Relaxed structures from a DFT study of an O vacancy holding one H in amorphous InGaZnO4 of low density (5.24 g/cm³)

They can include metastable forms and reference structures, such as a clean host or a free molecule. Learned potentials proposed many of the starting structures, and made any amorphous part.

A periodic cell (Ga24HIn24O95Zn24, charge +1), relaxed in HSE06:
168
Lattice="13.4749 0 0 0 13.4749 0 0 0 13.4749" pbc="T T T"
O 8.381 3.602 0.089
In 7.124 5.443 0.177
O 9.392 12.193 0.177
O 2.902 5.409 0.357
Zn 12.119 5.71 0.445
O 5.532 7.24 0.392
O 10.871 1.243 0.472
O 1.297 8.76 0.744
O 13.376 0.109 0.765
O 11.736 3.856 0.933
Zn 10.339 8.661 1.011
O 2.846 0.522 1.12
In 1.469 6.77 1.101
O 10.796 6.833 1.209
O 8.648 9.437 1.406
In 9.741 2.841 1.496
O 1.493 3.662 1.767
Ga 1.31 13.122 1.798
Zn 8.842 12.889 1.887
Zn 11.878 0.588 2.004
O 7.743 5.851 2.04
Zn 0.517 9.916 1.99
O 13.284 6.054 2.204
Zn 4.968 7.015 2.186
O 11.952 9.318 2.16
O 1.645 11.421 2.288
O 7.234 11.78 2.36
O 9.046 1.151 2.513
O 5.151 5.069 2.471
Zn 9.575 5.915 2.466
In 13.11 3.8 2.6
O 2.9 6.84 2.609
In 3.206 4.481 2.74
Ga 3.352 0.971 2.918
Ga 8.277 10.324 2.92
O 9.908 4.092 3.127
In 11.985 7.39 3.126
O 12.135 1.987 3.349
O 12.516 12.66 3.348
O 9.667 11.505 3.439
O 1.697 0.322 3.513
O 4.883 0.213 3.607
O 3.652 2.619 3.56
In 6.863 4.809 3.591
In 11.647 10.814 3.598
Ga 6.176 12.426 3.687
O 10.115 7.123 3.909
O 6.777 2.853 3.966
O 5.01 7.591 4.098
O 0.299 10.007 4.096
Zn 8.228 1.675 4.155
Ga 3.231 7.105 4.398
O 5.54 10.864 4.442
In 1.375 11.833 4.356
O 8.073 9.375 4.488
Zn 5.196 2.074 4.611
O 13.03 4.257 4.627
In 10.97 3.353 4.812
O 2.907 5.313 4.77
O 7.428 13.258 4.932
In 12.408 0.471 5.006
O 12.924 7.314 5.053
O 7.752 5.779 5.206
In 6.173 8.82 5.238
Zn 9.171 12.275 5.257
Ga 0.509 8.756 5.448
O 11.308 9.98 5.443
O 9.422 2.235 5.519
Ga 9.499 6.387 5.527
O 2.249 8.148 5.494
Ga 12.63 5.671 5.824
Ga 9.512 9.488 5.752
O 2.859 11.893 5.815
O 10.851 5.197 5.892
Ga 4.533 11.222 5.91
O 10.769 13.077 5.996
O 0.229 12.513 6.119
O 12.235 2.073 6.264
Zn 0.348 3.152 6.32
Ga 3.193 4.561 6.389
O 5.476 1.506 6.484
Ga 6.705 0.16 6.631
O 5.024 4.379 6.559
O 9.635 7.904 6.579
O 4.543 9.528 6.585
O 2.296 2.933 6.666
O 8.947 10.938 6.717
O 6.703 7.808 7.04
O 0.663 9.711 7.028
O 5.641 12.183 7.04
In 10.036 1.215 7.15
In 6.766 5.597 7.085
In 12.365 10.98 7.053
O 0.045 4.899 7.193
Zn 2.66 8.936 7.234
In 1.901 12.551 7.536
Ga 5.589 2.934 7.636
O 8.105 0.394 7.771
O 7.275 3.514 7.797
O 2.691 5.552 7.885
O 8.753 5.739 7.907
Zn 8.611 7.638 8.177
Zn 5.437 8.691 8.201
Zn 10.033 11.396 8.239
Ga 2.642 2.351 8.415
O 10.173 2.864 8.53
Ga 8.792 4.086 8.681
Ga 1.057 5.072 8.712
O 2.213 0.626 8.815
O 3.55 8.29 8.817
O 3.486 11.627 8.824
Ga 5.325 11.751 8.806
O 4.36 2.778 9.022
O 5.963 5.913 9.043
O 10.328 0.156 9.112
O 1.412 3.355 9.349
In 3.992 6.301 9.327
O 6.063 10.144 9.3
H 0.591 10.889 9.285
O 0.646 11.854 9.3
Zn 12.216 12.782 9.549
Ga 8.24 13.252 9.545
O 12.669 1.176 9.72
O 6.345 12.939 9.728
Ga 10.987 1.85 9.809
O 0.346 6.286 9.784
O 8.714 8.624 9.755
O 8.833 11.495 9.761
Ga 7.69 10.109 10.139
O 8.364 4.283 10.446
Zn 0.605 2.097 10.556
In 2.587 12.327 10.562
Zn 7.008 5.709 10.652
Zn 3.524 8.988 10.679
O 3.346 5.145 10.895
In 4.583 3.47 11.136
O 4.967 7.785 11.12
Zn 5.731 0.452 11.199
O 8.381 0.595 11.227
Ga 0.633 6.992 11.364
O 6.148 2.221 11.53
O 10.502 2.179 11.533
O 13.346 8.742 11.512
O 2.556 10.437 11.462
Zn 9.094 8.088 11.565
O 11.847 12.373 11.606
In 8.179 2.698 11.715
O 1.393 0.084 11.834
O 4.038 13.287 11.762
O 2.277 7.738 11.889
O 7.426 9.812 11.954
In 11.971 10.172 12.029
O 5.778 4.963 12.144
O 7.839 6.801 12.126
O 0.181 2.839 12.24
In 10.101 0.102 12.34
O 3.087 2.601 12.359
Zn 6.365 8.268 12.42
In 4.101 6.411 12.474
Ga 1.389 9.445 12.5
O 10.276 9.264 12.558
Ga 13.434 12.727 12.636
Ga 2.93 0.846 12.783
Zn 11.92 2.617 12.896
O 0.269 5.92 12.871
O 0.146 10.934 13.035
In 1.617 3.956 13.109
Zn 8.548 10.559 13.281

A periodic cell (Ga24HIn24O95Zn24, charge +1), relaxed in r2SCAN:
168
Lattice="13.4749 0 0 0 13.4749 0 0 0 13.4749" pbc="T T T"
O 8.243 3.612 0.149
Zn 11.756 5.836 0.093
O 9.338 12.21 0.134
In 6.902 5.406 0.346
O 10.717 1.316 0.431
O 2.839 5.471 0.368
O 5.466 7.265 0.381
O 13.337 0.243 0.611
O 1.409 8.796 0.69
O 11.577 4.002 0.908
O 2.733 0.532 1.104
In 1.384 6.811 1.158
Zn 10.301 8.631 1.16
In 9.69 2.916 1.483
O 10.791 6.829 1.452
O 8.699 9.51 1.626
O 1.432 3.679 1.744
Zn 8.733 13.026 1.738
Ga 1.122 13.173 1.803
Zn 11.822 0.695 1.855
Zn 0.622 9.87 1.993
O 7.73 5.944 2.128
Zn 4.799 7.089 2.104
O 12.01 9.332 2.11
O 5.13 5.093 2.19
O 1.648 11.481 2.183
O 7.222 11.842 2.333
O 13.347 6.158 2.417
In 13.049 4.008 2.549
In 3.202 4.441 2.63
O 8.989 1.192 2.669
Zn 9.526 5.915 2.684
O 2.912 6.898 2.664
Ga 3.285 0.962 2.877
O 12.561 12.772 3.046
Ga 8.351 10.538 3.068
O 12.155 2.084 3.236
O 9.721 3.979 3.297
In 12 7.475 3.288
In 11.653 10.963 3.347
O 9.739 11.8 3.279
O 1.605 0.361 3.519
O 3.681 2.607 3.475
O 4.822 0.203 3.588
In 6.564 5.238 3.703
Ga 6.151 12.437 3.679
Zn 8.268 2.502 4.024
O 0.52 9.892 4.01
O 6.604 3.233 4.121
O 10.136 7.096 4.117
O 5.212 7.305 4.161
In 1.588 11.733 4.273
O 5.536 10.809 4.375
Ga 3.321 6.963 4.458
Zn 9.366 13.427 4.452
Zn 5.211 2.034 4.57
O 13.051 4.284 4.649
O 3.029 5.161 4.746
O 8.202 9.647 4.716
In 12.731 0.58 4.755
In 11.068 3.311 4.878
O 7.411 13.226 4.863
O 11.426 9.988 5.143
O 7.759 5.849 5.3
O 12.957 7.381 5.257
In 6.28 8.789 5.256
O 9.528 1.933 5.358
Ga 0.69 8.784 5.478
O 2.365 7.976 5.569
O 10.926 13.113 5.744
Ga 9.526 6.349 5.764
Ga 9.757 9.477 5.794
O 2.932 11.913 5.82
O 0.223 12.45 5.767
Ga 12.691 5.671 5.905
Ga 4.578 11.187 5.894
O 10.899 5.132 5.997
O 12.313 2.018 6.207
O 5.533 1.435 6.437
Zn 0.399 3.107 6.358
Ga 3.187 4.433 6.418
Ga 6.781 0.087 6.563
O 4.672 9.475 6.561
O 2.317 2.78 6.665
O 5.011 4.311 6.658
O 9.68 7.938 6.729
In 11.949 11.458 6.661
O 1.116 9.874 6.941
O 5.756 12.075 7.017
In 6.731 5.534 7.132
O 6.769 7.785 7.109
In 10.108 1.073 7.155
Zn 2.81 8.935 7.235
O 10.041 10.713 7.207
O 0.092 4.814 7.251
In 1.566 11.996 7.502
O 8.177 0.283 7.722
Ga 5.584 2.809 7.654
O 7.267 3.461 7.824
O 2.694 5.447 7.903
O 8.784 5.727 7.866
Zn 8.506 7.607 8.266
Zn 5.497 8.655 8.255
Ga 2.605 2.026 8.38
O 10.168 2.865 8.431
O 13.049 11.769 8.414
O 2.098 0.263 8.726
Ga 8.786 4.071 8.684
Ga 1.114 4.913 8.796
O 3.629 8.253 8.81
O 3.51 11.402 8.809
Ga 5.344 11.685 8.775
Zn 9.627 10.177 8.874
O 4.326 2.525 9.013
O 5.996 5.898 9.101
O 10.32 0.215 9.176
O 1.477 3.146 9.343
In 3.995 6.272 9.314
O 6.107 10.104 9.354
Ga 8.318 13.166 9.507
Zn 12.176 12.933 9.579
O 6.365 12.905 9.666
Ga 10.933 1.959 9.823
O 8.757 8.727 9.811
O 12.614 1.302 9.856
O 0.326 6.067 9.892
O 8.795 11.439 10.077
O 8.376 4.336 10.445
Ga 7.555 10.086 10.477
In 2.722 12.402 10.464
Zn 3.531 9.043 10.631
Zn 0.65 2.057 10.687
Zn 6.986 5.714 10.756
O 3.273 5.122 10.867
Zn 5.812 0.476 11.113
In 4.503 3.441 11.108
O 4.967 7.817 11.12
O 8.311 0.615 11.172
Ga 0.566 6.969 11.387
O 2.497 10.489 11.366
O 6.113 2.255 11.524
O 10.383 2.285 11.532
O 13.263 8.704 11.576
O 11.8 12.381 11.598
O 1.382 0.106 11.714
In 8.14 2.742 11.725
O 4.072 13.383 11.726
O 2.239 7.756 11.784
Zn 9.575 7.404 11.99
H 10.882 6.397 12.089
O 5.692 4.97 12.159
O 7.803 6.804 12.227
O 7.161 9.955 12.223
In 11.89 10.139 12.165
In 10.043 0.094 12.255
O 2.981 2.621 12.344
O 0.072 2.916 12.266
In 4.018 6.454 12.433
Ga 1.362 9.467 12.427
Zn 6.383 8.242 12.461
Ga 13.423 12.742 12.551
O 10.162 9.223 12.678
Ga 2.896 0.856 12.778
Zn 11.804 2.718 12.873
O 0.179 5.969 12.958
O 0.134 10.959 13.009
In 1.532 4.028 13.097
Zn 8.537 10.492 13.407

A periodic cell (Ga24HIn24O95Zn24, charge +1), relaxed in HSE06:
168
Lattice="13.4749 0 0 0 13.4749 0 0 0 13.4749" pbc="T T T"
O 8.286 3.611 0.116
Zn 11.732 5.867 0.058
O 9.294 12.257 0.128
In 7.003 5.45 0.263
O 2.83 5.497 0.342
O 10.759 1.327 0.424
O 5.499 7.221 0.393
O 13.379 0.203 0.627
O 1.373 8.779 0.683
O 11.574 4.022 0.895
O 2.769 0.518 1.105
Zn 10.307 8.635 1.119
In 1.377 6.799 1.155
O 10.787 6.839 1.44
In 9.707 2.906 1.464
O 8.713 9.522 1.618
Zn 8.677 13.029 1.743
Zn 11.878 0.71 1.848
O 1.428 3.732 1.766
Ga 1.181 13.141 1.792
Zn 0.645 9.841 2.029
O 7.724 5.873 2.103
Zn 4.776 7.065 2.104
O 12.001 9.337 2.135
O 1.665 11.455 2.21
O 5.056 5.098 2.298
O 13.335 6.175 2.413
O 7.194 11.824 2.353
In 13.028 4.035 2.536
O 8.98 1.202 2.644
In 3.167 4.426 2.72
Zn 9.526 5.906 2.656
O 2.882 6.933 2.669
Ga 3.297 0.947 2.888
Ga 8.342 10.528 3.065
O 12.532 12.765 3.072
O 12.172 2.096 3.23
O 9.742 3.962 3.272
In 11.988 7.478 3.277
In 11.617 10.969 3.336
O 9.713 11.802 3.276
O 1.626 0.33 3.507
O 3.656 2.586 3.511
O 4.839 0.206 3.581
In 6.567 5.207 3.688
Ga 6.141 12.422 3.705
Zn 8.289 2.514 3.999
O 0.533 9.887 4.037
O 6.615 3.218 4.119
O 10.135 7.078 4.095
O 5.186 7.358 4.172
In 1.565 11.732 4.289
O 5.508 10.822 4.423
Ga 3.314 6.989 4.454
Zn 9.347 13.423 4.451
Zn 5.223 2.023 4.566
O 13.027 4.309 4.627
O 8.184 9.645 4.712
In 12.689 0.571 4.758
O 2.998 5.189 4.774
In 11.074 3.312 4.868
O 7.4 13.215 4.884
O 11.391 10.025 5.135
O 7.749 5.821 5.287
O 12.938 7.393 5.253
In 6.249 8.815 5.265
O 9.537 1.94 5.352
Ga 0.69 8.78 5.5
O 2.354 7.966 5.592
Ga 9.513 6.345 5.733
Ga 9.738 9.48 5.792
O 2.9 11.901 5.844
O 0.194 12.453 5.765
O 10.897 13.127 5.767
Ga 12.665 5.682 5.893
Ga 4.553 11.197 5.943
O 10.882 5.129 5.981
O 12.324 2.027 6.173
Zn 0.398 3.125 6.334
O 5.54 1.447 6.445
Ga 3.175 4.444 6.432
Ga 6.769 0.087 6.579
O 4.668 9.486 6.595
O 2.313 2.79 6.671
O 4.995 4.335 6.682
O 9.681 7.928 6.703
In 11.913 11.472 6.653
O 1.113 9.87 6.968
O 5.733 12.096 7.048
In 6.73 5.545 7.122
O 6.787 7.795 7.081
In 10.059 1.081 7.154
O 0.071 4.825 7.233
O 10.04 10.679 7.223
Zn 2.81 8.927 7.254
In 1.52 11.999 7.497
O 8.158 0.281 7.744
Ga 5.565 2.821 7.655
O 7.237 3.487 7.838
O 2.667 5.445 7.914
O 8.77 5.726 7.867
Zn 8.518 7.611 8.244
Zn 5.505 8.609 8.269
Ga 2.597 2.013 8.377
O 10.144 2.858 8.426
O 13.014 11.773 8.396
O 2.107 0.235 8.713
Ga 8.774 4.073 8.675
Ga 1.08 4.908 8.78
O 3.637 8.219 8.821
Ga 5.392 11.647 8.805
Zn 9.702 10.145 8.909
O 3.569 11.387 8.868
O 4.313 2.523 9.014
O 5.989 5.988 9.072
O 10.322 0.22 9.154
O 1.462 3.142 9.321
In 3.978 6.241 9.306
O 6.21 10.066 9.306
Ga 8.346 13.144 9.522
Zn 12.173 12.948 9.58
O 6.416 12.839 9.728
Ga 10.921 1.958 9.812
O 12.604 1.317 9.853
O 0.312 6.039 9.908
O 8.838 8.676 9.858
O 8.848 11.413 10.075
O 8.356 4.322 10.431
Ga 7.605 10.075 10.478
In 2.748 12.383 10.478
Zn 3.504 9.017 10.636
Zn 0.623 2.099 10.682
Zn 6.974 5.716 10.724
O 3.328 5.1 10.87
Zn 5.836 0.436 11.147
In 4.527 3.417 11.136
O 8.364 0.62 11.17
O 4.954 7.827 11.16
Ga 0.554 6.966 11.387
O 2.493 10.482 11.379
O 6.135 2.23 11.508
O 10.399 2.301 11.521
O 13.261 8.712 11.552
O 11.813 12.399 11.61
O 1.408 0.087 11.719
In 8.151 2.736 11.709
O 4.083 13.372 11.738
Zn 9.548 7.528 11.777
O 2.225 7.746 11.776
H 10.847 6.474 12.032
O 5.725 4.955 12.156
O 7.811 6.828 12.176
O 7.186 9.949 12.211
In 11.915 10.149 12.155
In 10.069 0.113 12.279
O 0.11 2.907 12.302
O 3.01 2.618 12.374
In 4.044 6.436 12.434
Ga 1.36 9.452 12.426
Zn 6.371 8.254 12.476
Ga 13.446 12.737 12.549
O 10.183 9.279 12.657
Ga 2.91 0.849 12.779
Zn 11.812 2.759 12.854
O 0.167 5.974 12.954
O 0.139 10.956 12.993
In 1.56 4.025 13.122
Zn 8.545 10.517 13.409
